Relaxed structures: Rh(111) on Al2O3(01−12) (corundum structure)

The metal film is strained to fit the substrate, and the learned potential PET-MAD placed it. DFT then relaxed the substrate's upper half and the film's two nearest planes, with the rest of the film rigid.

The substrate's slab alone (48 Al and 72 O atoms), relaxed in r2SCAN+rVV10:
120
Lattice="9.5042 0 0 0 10.241 0 0 0 28.6025" pbc="T T F"
O 0.765 1.453 5.5
O 5.517 1.453 5.5
O 1.61 4.013 5.5
O 6.362 4.013 5.5
O 0.765 6.573 5.5
O 5.517 6.573 5.5
O 1.61 9.133 5.5
O 6.362 9.133 5.5
Al 2.241 0.559 5.905
Al 6.993 0.559 5.905
Al 0.134 3.12 5.905
Al 4.886 3.12 5.905
Al 2.241 5.68 5.905
Al 6.993 5.68 5.905
Al 0.134 8.24 5.905
Al 4.886 8.24 5.905
O 3.305 2.035 6.42
O 8.057 2.035 6.42
O 3.822 4.595 6.42
O 8.574 4.595 6.42
O 3.305 7.155 6.42
O 8.057 7.155 6.42
O 3.822 9.716 6.42
O 8.574 9.716 6.42
Al 4.736 0.916 7.186
Al 9.488 0.916 7.186
Al 2.391 3.477 7.186
Al 7.143 3.477 7.186
Al 4.736 6.037 7.186
Al 9.488 6.037 7.186
Al 2.391 8.597 7.186
Al 7.143 8.597 7.186
O 1.642 0.176 7.635
O 6.394 0.176 7.635
O 0.733 2.736 7.635
O 5.485 2.736 7.635
O 1.642 5.297 7.635
O 6.394 5.297 7.635
O 0.733 7.857 7.635
O 5.485 7.857 7.635
O 4.014 1.002 8.912
O 8.767 1.002 8.912
O 3.113 3.562 8.912
O 7.865 3.562 8.912
O 4.014 6.122 8.912
O 8.767 6.122 8.912
O 3.113 8.683 8.912
O 7.865 8.683 8.912
Al 2.374 0.23 9.304
Al 7.126 0.23 9.304
Al 0.002 2.791 9.304
Al 4.754 2.791 9.304
Al 2.374 5.351 9.304
Al 7.126 5.351 9.304
Al 0.002 7.911 9.304
Al 4.754 7.911 9.304
O 1.456 1.672 9.998
O 6.208 1.672 9.998
O 0.92 4.233 9.998
O 5.672 4.233 9.998
O 1.456 6.793 9.998
O 6.208 6.793 9.998
O 0.92 9.353 9.998
O 5.672 9.353 9.998
Al 0.002 0.554 10.691
Al 4.754 0.554 10.691
Al 2.374 3.115 10.691
Al 7.126 3.115 10.691
Al 0.002 5.675 10.691
Al 4.754 5.675 10.691
Al 2.374 8.235 10.691
Al 7.126 8.235 10.691
O 4.014 2.343 11.082
O 8.766 2.343 11.082
O 3.113 4.903 11.082
O 7.865 4.903 11.082
O 4.014 7.463 11.082
O 8.766 7.463 11.082
O 3.113 10.024 11.082
O 7.865 10.024 11.082
O 0.733 0.609 12.359
O 5.485 0.609 12.359
O 1.643 3.169 12.359
O 6.395 3.169 12.359
O 0.733 5.729 12.359
O 5.485 5.729 12.359
O 1.643 8.289 12.359
O 6.395 8.289 12.359
Al 4.736 2.429 12.808
Al 9.488 2.429 12.808
Al 2.391 4.989 12.808
Al 7.143 4.989 12.808
Al 4.736 7.549 12.808
Al 9.488 7.549 12.808
Al 2.391 10.109 12.808
Al 7.143 10.109 12.808
O 3.305 1.31 13.573
O 8.057 1.31 13.573
O 3.822 3.87 13.573
O 8.574 3.87 13.573
O 3.305 6.431 13.573
O 8.057 6.431 13.573
O 3.822 8.991 13.573
O 8.574 8.991 13.573
Al 0.134 0.226 14.088
Al 4.886 0.226 14.088
Al 2.241 2.786 14.088
Al 6.993 2.786 14.088
Al 0.134 5.346 14.088
Al 4.886 5.346 14.088
Al 2.241 7.906 14.088
Al 6.993 7.906 14.088
O 0.765 1.893 14.493
O 5.517 1.893 14.493
O 1.61 4.453 14.493
O 6.362 4.453 14.493
O 0.765 7.013 14.493
O 5.517 7.013 14.493
O 1.61 9.574 14.493
O 6.362 9.574 14.493

The strained film alone (60 Rh atoms), relaxed in r2SCAN+rVV10:
60
Lattice="9.5042 0 0 0 10.241 0 0 0 28.6025" pbc="T T F"
Rh 3.311 0.089 16.869
Rh 5.846 0.772 16.869
Rh 8.38 1.455 16.869
Rh 1.41 2.137 16.869
Rh 3.945 2.82 16.869
Rh 6.479 3.503 16.869
Rh 9.014 4.186 16.869
Rh 2.044 4.868 16.869
Rh 4.578 5.551 16.869
Rh 7.113 6.234 16.869
Rh 0.143 6.916 16.869
Rh 2.678 7.599 16.869
Rh 5.212 8.282 16.869
Rh 7.747 8.965 16.869
Rh 0.777 9.647 16.869
Rh 7.342 0.261 18.992
Rh 0.372 0.943 18.992
Rh 2.906 1.626 18.992
Rh 5.441 2.309 18.992
Rh 7.975 2.991 18.992
Rh 1.006 3.674 18.992
Rh 3.54 4.357 18.992
Rh 6.074 5.04 18.992
Rh 8.609 5.722 18.992
Rh 1.639 6.405 18.992
Rh 4.174 7.088 18.992
Rh 6.708 7.771 18.992
Rh 9.242 8.453 18.992
Rh 2.273 9.136 18.992
Rh 4.807 9.819 18.992
Rh 1.866 0.433 21.099
Rh 4.4 1.116 21.099
Rh 6.935 1.799 21.099
Rh 9.469 2.482 21.099
Rh 2.499 3.164 21.099
Rh 5.034 3.847 21.099
Rh 7.568 4.53 21.099
Rh 0.599 5.213 21.099
Rh 3.133 5.895 21.099
Rh 5.668 6.578 21.099
Rh 8.202 7.261 21.099
Rh 1.232 7.943 21.099
Rh 3.767 8.626 21.099
Rh 6.301 9.309 21.099
Rh 8.836 9.992 21.099
Rh 5.879 0.661 23.286
Rh 8.413 1.344 23.286
Rh 1.443 2.026 23.286
Rh 3.978 2.709 23.286
Rh 6.512 3.392 23.286
Rh 9.047 4.075 23.286
Rh 2.077 4.758 23.286
Rh 4.612 5.44 23.286
Rh 7.146 6.123 23.286
Rh 0.176 6.806 23.286
Rh 2.711 7.488 23.286
Rh 5.245 8.171 23.286
Rh 7.78 8.854 23.286
Rh 0.81 9.537 23.286
Rh 3.344 10.219 23.286
